Relaxed point defects in Hg3Cd7F20 (C2/m)

Each is one defect in a periodic cell, named by the atoms that it adds and removes. Nearby atoms may have rearranged, and its site needn't be the most stable one. Unless it was free, the lattice is the bulk crystal's, which may come from another functional.

One interstitial H atom (Cd21F60HHg9, charge -1), loosely relaxed in r2SCAN+rVV10:
91
Lattice="-8.8343 0 6.2476 -1.1068 -9.5701 -6.251 1.1068 -9.5701 6.251" pbc="T T T"
F -1.083 -9.545 -3.87
Cd -2.168 -11.417 -3.121
Cd -2.186 -7.64 -3.128
F -3.29 -9.517 -2.358
F -2.951 -13.267 -2.144
F -5.633 -9.653 -0.896
F -2.167 -7.576 -0.814
F -2.166 -3.788 -0.793
F -2.202 -15.318 -0.664
F -2.164 -11.363 -0.7
Cd -6.692 -7.687 -0.066
Cd -3.311 -5.727 -0.057
Cd -0.012 -15.283 -0.005
Cd -6.601 -11.495 0.001
Cd -0.001 -11.416 0.011
Hg -3.315 -9.506 0.013
Cd -0.009 -7.586 0.014
Cd -3.29 -13.36 0.052
F -4.426 -3.823 0.467
F -4.587 -7.729 0.612
F -1.013 -5.636 0.668
F -1.09 -17.203 0.808
F -4.409 -15.326 0.784
F -1.089 -13.344 0.752
F -4.426 -11.456 0.822
F -7.714 -9.587 0.778
F -1.037 -9.485 0.838
F -1.05 -1.937 0.755
F -2.897 -6.64 1.937
F -6.711 -3.781 2.223
F -3.276 -17.26 2.342
F -6.67 -15.33 2.306
F -0.003 -15.317 2.302
F -3.331 -13.334 2.332
F -6.622 -11.427 2.331
F 0.017 -11.411 2.331
F -6.625 -7.709 2.276
F 0.029 -3.747 2.29
F -3.172 -1.72 2.254
F -3.311 -9.548 2.403
F 0.009 -7.608 2.357
H -3.403 -4.972 2.616
Hg -4.43 -15.31 3.116
Hg -7.747 -13.369 3.124
Hg -1.087 -13.355 3.121
Cd -4.422 -11.444 3.128
Cd -7.732 -9.54 3.12
Cd -1.11 -9.508 3.136
Cd -4.43 -7.698 3.13
Hg -7.694 -5.738 3.089
Hg -1.161 -5.685 3.136
Hg -4.348 -3.76 3.118
F -5.465 -2.014 3.822
F -5.563 -17.266 3.867
F -8.843 -15.316 3.945
F -2.184 -15.325 3.903
F -5.522 -13.331 3.912
F -8.841 -11.407 3.94
F -2.224 -11.412 3.906
F -5.549 -9.551 3.857
F -8.84 -7.651 3.905
F -8.79 -3.772 3.91
F -5.542 -5.922 3.954
F -2.178 -7.717 4.061
F -7.745 -17.203 5.422
F -4.457 -15.339 5.44
F -4.426 -11.447 5.429
F -7.777 -9.505 5.448
F -7.635 -1.914 5.385
F -7.738 -13.359 5.512
F -1.106 -9.601 5.486
F -4.39 -7.637 5.494
F -7.687 -5.727 5.487
F -4.375 -3.817 5.637
Cd -5.53 -13.389 6.208
Cd -2.196 -11.479 6.227
Cd -5.501 -5.733 6.236
Cd -8.785 -3.792 6.213
Hg -5.532 -9.538 6.25
Cd -2.186 -7.662 6.294
F -6.646 -15.332 6.934
F -6.658 -11.46 7.003
F -3.295 -9.554 7.03
F -6.614 -3.803 6.979
F -6.651 -7.618 7.056
F -5.505 -9.59 8.657
Cd -6.619 -11.473 9.332
Cd -3.288 -9.564 9.347
Cd -6.648 -7.646 9.359
F -7.737 -9.555 10.087
Hg -7.718 -9.577 12.478

One interstitial H atom (Cd42F120HHg18, charge +1), relaxed in r2SCAN+rVV10:
181
Lattice="-9.9411 -9.5701 -0.0034 -9.9411 9.5701 -0.0034 -8.841 0 -12.5043" pbc="T T T"
Cd -22.119 -3.804 -12.505
Cd -25.405 -1.908 -12.503
Cd -12.163 -1.907 -12.496
Hg -22.069 -0.013 -12.506
Cd -25.4 1.902 -12.504
Cd -12.135 1.94 -12.484
Cd -22.112 3.827 -12.494
Cd -15.468 3.833 -12.503
Cd -18.788 5.753 -12.5
Hg -18.78 9.563 -12.504
F -16.605 -5.728 -11.753
F -13.293 -3.82 -11.755
F -19.894 3.832 -11.768
F -13.252 3.843 -11.754
F -16.566 5.749 -11.762
F -19.89 -7.624 -11.709
F -23.168 -1.948 -11.702
F -16.659 -1.899 -11.728
F -26.47 -0.002 -11.711
F -19.768 -0.04 -11.719
F -13.217 0.009 -11.705
F -23.211 1.921 -11.71
F -16.595 1.931 -11.719
F -19.913 7.635 -11.716
F -19.784 -3.639 -11.632
H -19.337 -2.863 -10.934
F -18.868 -2.05 -10.292
F -15.461 -7.678 -10.18
F -18.899 -5.726 -10.178
F -22.043 -3.826 -10.178
F -15.552 -3.785 -10.202
F -12.146 -1.885 -10.175
F -18.779 1.872 -10.181
F -12.141 1.882 -10.176
F -22.126 3.79 -10.194
F -15.504 3.776 -10.197
F -18.797 5.78 -10.194
F -15.419 7.685 -10.182
F -22.064 -0.025 -10.127
F -15.475 -0.019 -10.131
F -8.828 -0.01 -10.121
Hg -16.602 -5.739 -9.379
Hg -13.265 -3.824 -9.386
Cd -23.181 -1.912 -9.369
Cd -16.55 -1.922 -9.379
Cd -9.941 -1.91 -9.383
Cd -26.498 -0.001 -9.396
Cd -19.92 0.025 -9.376
Cd -13.262 -0.007 -9.382
Cd -23.21 1.908 -9.385
Cd -16.595 1.869 -9.4
Cd -9.947 1.86 -9.373
Hg -19.887 3.826 -9.385
Hg -13.305 3.79 -9.368
Hg -16.565 5.749 -9.387
Hg -20.011 -4.004 -9.056
F -17.749 -0.112 -8.73
F -24.285 0 -8.658
F -17.705 -7.666 -8.613
F -14.363 -5.766 -8.58
F -11.027 -3.792 -8.577
F -20.946 -1.924 -8.568
F -14.382 -1.892 -8.593
F -11.059 -0.013 -8.646
F -21.022 1.888 -8.59
F -14.404 1.853 -8.588
F -17.65 3.775 -8.583
F -14.311 5.773 -8.577
F -17.674 7.692 -8.599
F -17.749 -3.756 -8.545
F -11.115 3.645 -8.455
F -13.242 -7.623 -7.054
F -16.554 -1.95 -7.054
F -9.913 -1.941 -7.054
F -19.937 0 -7.059
F -13.301 -0.009 -7.06
F -6.649 0.018 -7.077
F -16.587 1.882 -7.089
F -13.213 7.633 -7.052
F -16.585 -5.719 -7.014
F -13.265 -3.824 -7.006
F -9.909 1.916 -7.021
F -19.885 3.819 -7.006
F -13.292 3.811 -6.969
F -16.556 5.738 -7.011
F -19.922 -3.855 -6.796
Hg -14.355 -9.558 -6.259
Cd -14.355 -5.736 -6.259
Cd -11.045 -3.831 -6.273
Cd -14.363 -1.914 -6.26
Cd -7.714 -1.912 -6.278
Hg -17.691 -0.017 -6.266
Hg -11.049 -0.011 -6.267
Cd -20.995 1.923 -6.251
Cd -14.387 1.891 -6.253
Cd -7.719 1.921 -6.268
Cd -17.678 3.81 -6.279
Cd -17.661 -3.826 -6.208
Cd -21.012 -1.888 -6.201
Cd -11.089 3.77 -6.151
Cd -14.37 5.733 -6.245
F -15.477 -7.61 -5.476
F -12.15 -5.738 -5.518
F -15.46 -3.825 -5.508
F -8.826 -3.829 -5.542
F -18.8 -1.924 -5.457
F -12.173 -1.948 -5.482
F -15.444 -0.011 -5.465
F -8.779 -0.001 -5.495
F -18.805 1.926 -5.477
F -15.491 3.795 -5.523
F -8.835 3.806 -5.488
F -12.195 5.742 -5.475
F -15.458 7.643 -5.482
F -22.06 0.023 -5.444
F -12.201 1.91 -5.446
F -7.683 -1.877 -3.955
F -17.697 3.77 -3.957
F -11.03 -7.677 -3.911
F -14.367 -5.768 -3.934
F -17.701 -3.782 -3.92
F -11.061 -3.795 -3.949
F -14.347 -1.879 -3.929
F -17.671 -0.004 -3.868
F -11.049 0.018 -3.895
F -4.394 0.032 -3.859
F -14.354 1.862 -3.913
F -7.689 1.909 -3.936
F -11.095 3.792 -3.891
F -14.416 5.771 -3.921
F -11.041 7.701 -3.899
Hg -8.816 -3.838 -3.182
Cd -12.161 -1.899 -3.173
Cd -8.802 0.054 -3.221
Cd -12.151 -9.549 -3.104
Hg -12.135 -5.731 -3.117
Hg -15.462 -3.815 -3.122
Cd -18.783 -1.895 -3.114
Cd -5.519 -1.889 -3.133
Cd -15.47 -0.007 -3.125
Cd -18.774 1.89 -3.137
Cd -12.169 1.89 -3.109
Cd -5.502 1.922 -3.125
Hg -15.474 3.808 -3.122
Hg -8.839 3.831 -3.112
Hg -12.176 5.758 -3.099
F -9.923 -1.842 -2.496
F -19.888 0.007 -2.379
F -13.249 -0.023 -2.37
F -6.603 0.014 -2.405
F -9.971 1.898 -2.354
F -13.238 -7.631 -2.288
F -9.91 -5.781 -2.31
F -13.226 -3.782 -2.308
F -6.631 -3.789 -2.305
F -16.581 -1.881 -2.329
F -16.582 1.873 -2.325
F -13.255 3.773 -2.287
F -6.598 3.801 -2.306
F -9.936 5.788 -2.302
F -13.288 7.705 -2.319
F -8.809 0.11 -0.904
F -8.801 -7.64 -0.789
F -8.896 -3.792 -0.761
F -12.054 -1.965 -0.821
F -5.529 -1.935 -0.781
F -15.479 -0.015 -0.789
F -2.248 0.017 -0.783
F -12.121 1.915 -0.77
F -5.481 1.962 -0.787
F -8.812 7.632 -0.785
F -15.464 -3.811 -0.732
F -15.493 3.823 -0.721
F -8.834 3.837 -0.733
F -12.175 5.748 -0.724
F -12.08 -5.627 -0.64
Cd -9.836 -1.75 -0.289
Cd -9.906 -5.768 -0.005
Cd -6.652 -3.817 -0.009
Hg -6.591 0.025 -0.014
Cd -9.939 1.947 -0.011

One interstitial H atom (Cd21F60HHg9, charge +1), loosely relaxed in HSE06:
91
Lattice="-8.8343 0 6.2476 -1.1068 -9.5701 -6.251 1.1068 -9.5701 6.251" pbc="T T T"
F -1.09 -9.568 -3.896
Cd -2.21 -11.484 -3.158
Cd -5.51 -9.586 -3.114
Cd -2.206 -7.72 -3.131
F -3.297 -9.601 -2.374
F -2.096 -11.538 -0.826
F -5.513 -9.604 -0.788
F -2.15 -7.705 -0.737
F -2.127 -15.206 -0.638
F -2.258 -3.874 -0.545
Cd -3.329 -13.388 -0.002
Cd -6.601 -11.49 -0.006
Hg -3.263 -9.603 0.005
Cd -6.614 -7.682 -0.016
Cd -3.346 -5.815 0.108
F -4.405 -15.308 0.746
F -1.102 -17.22 0.773
F -4.346 -11.524 0.801
F -7.683 -9.577 0.753
F -0.962 -9.628 0.806
F -4.424 -7.687 0.822
F -1.095 -5.774 0.781
F -4.482 -3.842 0.79
F -1.112 -1.936 0.778
F -0.992 -13.199 0.876
H -0.55 -12.449 1.589
F -0.075 -11.648 2.222
F -3.286 -17.268 2.331
F -6.638 -15.379 2.308
F -0.125 -15.295 2.317
F -3.258 -13.423 2.342
F -6.542 -11.458 2.297
F -6.603 -7.662 2.306
F -6.73 -3.805 2.316
F -0.003 -3.805 2.336
F -3.295 -1.9 2.337
F -3.252 -9.585 2.398
F 0.017 -7.696 2.364
F -3.328 -5.793 2.37
Cd -7.685 -9.526 3.028
Hg -4.445 -15.362 3.132
Hg -7.691 -13.418 3.091
Cd -4.384 -11.488 3.134
Cd -1.125 -9.546 3.145
Hg -7.766 -5.742 3.124
Hg -4.427 -3.835 3.137
Cd -4.413 -7.671 3.151
Hg -1.077 -5.741 3.162
Hg -1.225 -13.587 3.448
F -8.787 -11.425 3.758
F -5.531 -17.291 3.92
F -8.79 -15.361 3.939
F -5.483 -13.382 3.93
F -2.165 -11.512 3.947
F -5.479 -9.575 3.853
F -8.873 -7.637 3.87
F -5.524 -5.769 3.934
F -2.181 -3.804 3.946
F -5.522 -1.906 3.911
F -2.198 -7.64 3.972
F -8.918 -3.773 3.969
F -2.259 -15.513 4.064
F -7.698 -9.452 5.334
F -7.72 -17.275 5.415
F -4.453 -15.334 5.543
F -7.763 -13.366 5.486
F -4.397 -11.516 5.466
F -1.145 -9.574 5.453
F -4.384 -7.625 5.472
F -7.738 -5.73 5.499
F -4.414 -3.82 5.514
F -7.695 -1.956 5.456
Cd -8.712 -11.319 5.961
Cd -8.795 -15.36 6.239
Hg -5.481 -9.554 6.249
Hg 1.102 -9.601 6.222
Cd -5.516 -5.75 6.243
Cd -5.542 -13.405 6.251
Cd -2.228 -11.473 6.295
Cd -8.821 -7.632 6.258
Cd -2.185 -7.64 6.274
Cd -8.814 -3.837 6.29
F -6.674 -15.332 6.99
F -6.692 -11.463 7.018
F -6.645 -7.645 7.04
F -6.606 -3.836 6.997
F -3.27 -9.566 7.061
F -5.513 -9.594 8.63
Cd -6.59 -11.503 9.384
Cd -6.629 -7.71 9.36
F -7.79 -9.7 10.031

One interstitial H atom (Cd21F60HHg9, charge -1), loosely relaxed in HSE06:
91
Lattice="-8.8343 0 6.2476 -1.1068 -9.5701 -6.251 1.1068 -9.5701 6.251" pbc="T T T"
F -1.084 -9.547 -3.87
Cd -2.169 -11.421 -3.12
Cd -2.187 -7.638 -3.128
F -3.289 -9.516 -2.352
F -2.945 -13.273 -2.145
F -5.634 -9.658 -0.9
F -2.168 -7.578 -0.815
F -2.165 -3.786 -0.802
F -2.199 -15.32 -0.666
F -2.163 -11.356 -0.696
Cd -6.692 -7.685 -0.066
Cd -0.014 -15.285 -0.006
Cd -3.292 -13.361 0.048
Cd -6.602 -11.495 0
Cd -0.001 -11.416 0.011
Hg -3.315 -9.505 0.012
Cd -0.008 -7.583 0.016
Cd -3.311 -5.727 -0.047
F -4.425 -3.822 0.464
F -4.591 -7.738 0.606
F -1.007 -5.632 0.669
F -1.088 -17.209 0.809
F -4.408 -15.326 0.791
F -1.09 -13.345 0.759
F -4.424 -11.453 0.82
F -7.72 -9.585 0.776
F -1.04 -9.483 0.837
F -1.043 -1.931 0.753
F -2.888 -6.651 1.936
F -6.715 -3.788 2.224
F -3.279 -17.254 2.344
F -6.667 -15.324 2.309
F -0.003 -15.312 2.306
F -3.328 -13.339 2.334
F -6.623 -11.431 2.331
F 0.013 -11.415 2.333
F -6.628 -7.704 2.275
F 0.035 -3.752 2.294
F -3.172 -1.723 2.256
F -3.316 -9.548 2.398
F 0.009 -7.603 2.362
H -3.399 -4.973 2.618
Hg -4.43 -15.309 3.117
Hg -7.75 -13.37 3.122
Hg -1.087 -13.355 3.121
Cd -4.422 -11.446 3.127
Cd -7.731 -9.538 3.12
Cd -1.11 -9.506 3.137
Cd -4.427 -7.69 3.127
Hg -7.694 -5.738 3.087
Hg -1.171 -5.684 3.134
Hg -4.355 -3.756 3.119
F -5.463 -2.022 3.816
F -5.561 -17.261 3.867
F -8.848 -15.311 3.941
F -2.186 -15.319 3.906
F -5.526 -13.337 3.909
F -8.837 -11.409 3.937
F -2.224 -11.415 3.906
F -5.545 -9.546 3.86
F -8.838 -7.647 3.901
F -8.792 -3.776 3.905
F -5.55 -5.926 3.952
F -2.178 -7.718 4.069
F -7.746 -17.209 5.424
F -4.46 -15.338 5.434
F -4.431 -11.441 5.428
F -7.636 -1.91 5.383
F -7.739 -13.36 5.505
F -1.099 -9.604 5.489
F -7.77 -9.506 5.451
F -4.394 -7.642 5.499
F -7.687 -5.726 5.479
F -4.379 -3.817 5.635
Cd -5.529 -13.389 6.21
Cd -2.195 -11.48 6.229
Cd -5.501 -5.733 6.235
Cd -8.784 -3.791 6.212
Hg -5.53 -9.538 6.251
Cd -2.186 -7.66 6.296
F -6.651 -15.332 6.937
F -6.659 -11.455 7.003
F -3.298 -9.553 7.028
F -6.614 -3.801 6.983
F -6.648 -7.623 7.058
F -5.504 -9.593 8.653
Cd -6.62 -11.475 9.33
Cd -3.286 -9.565 9.345
Cd -6.649 -7.644 9.361
F -7.736 -9.555 10.09
Hg -7.717 -9.577 12.479

One interstitial H atom (Cd21F60HHg9, atomic moments summing to 0.6 μB), relaxed in HSE06:
91
Lattice="-8.8343 0 6.2476 -1.1068 -9.5701 -6.251 1.1068 -9.5701 6.251" pbc="T T T"
F -1.09 -9.569 -3.896
Cd -2.209 -11.485 -3.157
Cd -5.51 -9.583 -3.113
Cd -2.204 -7.722 -3.131
F -3.294 -9.603 -2.374
F -2.095 -11.547 -0.826
F -5.519 -9.598 -0.794
F -2.147 -7.712 -0.725
F -2.125 -15.202 -0.634
F -2.254 -3.872 -0.529
Cd -3.329 -13.387 0
Cd -6.602 -11.486 -0.005
Hg -3.262 -9.604 0.007
Cd -6.614 -7.679 -0.015
Cd -3.344 -5.814 0.111
F -4.405 -15.317 0.729
F -1.105 -17.225 0.765
F -4.351 -11.514 0.794
F -7.679 -9.573 0.758
F -0.957 -9.638 0.813
F -4.429 -7.687 0.823
F -1.095 -5.776 0.779
F -4.478 -3.837 0.786
F -1.111 -1.937 0.78
F -0.992 -13.202 0.879
H -0.538 -12.444 1.586
F -0.072 -11.651 2.233
F -3.283 -17.276 2.328
F -6.64 -15.383 2.298
F -0.124 -15.313 2.312
F -3.276 -13.414 2.33
F -6.542 -11.456 2.294
F -6.605 -7.66 2.31
F -6.722 -3.802 2.312
F -0.004 -3.803 2.337
F -3.294 -1.892 2.339
F -3.256 -9.58 2.402
F 0.014 -7.701 2.364
F -3.329 -5.799 2.372
Cd -7.686 -9.526 3.032
Hg -4.442 -15.355 3.13
Hg -7.691 -13.42 3.091
Cd -4.386 -11.489 3.134
Cd -1.127 -9.553 3.145
Hg -7.773 -5.74 3.129
Hg -4.429 -3.836 3.137
Cd -4.417 -7.673 3.152
Hg -1.077 -5.741 3.165
Hg -1.233 -13.599 3.456
F -8.788 -11.421 3.758
F -5.483 -9.577 3.846
F -5.533 -17.286 3.919
F -8.787 -15.37 3.941
F -5.488 -13.375 3.938
F -2.176 -11.505 3.948
F -8.875 -7.65 3.878
F -5.524 -5.772 3.938
F -2.188 -3.8 3.946
F -5.521 -1.904 3.915
F -2.199 -7.645 3.975
F -8.905 -3.774 3.976
F -2.262 -15.538 4.075
F -7.699 -9.458 5.338
F -7.717 -17.277 5.416
F -7.767 -13.369 5.494
F -4.401 -11.515 5.471
F -1.148 -9.578 5.453
F -4.388 -7.631 5.47
F -7.735 -5.742 5.514
F -4.414 -3.818 5.526
F -7.693 -1.949 5.459
F -4.45 -15.331 5.556
Cd -8.714 -11.328 5.966
Cd -8.795 -15.359 6.241
Hg 1.102 -9.602 6.221
Cd -5.517 -5.752 6.242
Cd -5.544 -13.406 6.253
Cd -2.228 -11.475 6.293
Hg -5.485 -9.56 6.251
Cd -8.82 -7.64 6.262
Cd -2.186 -7.642 6.272
Cd -8.813 -3.84 6.289
F -6.673 -15.335 6.981
F -6.693 -11.466 7.025
F -6.644 -7.654 7.044
F -6.61 -3.832 6.987
F -3.269 -9.566 7.061
F -5.509 -9.597 8.642
Cd -6.591 -11.507 9.386
Cd -6.629 -7.712 9.361
F -7.792 -9.701 10.025
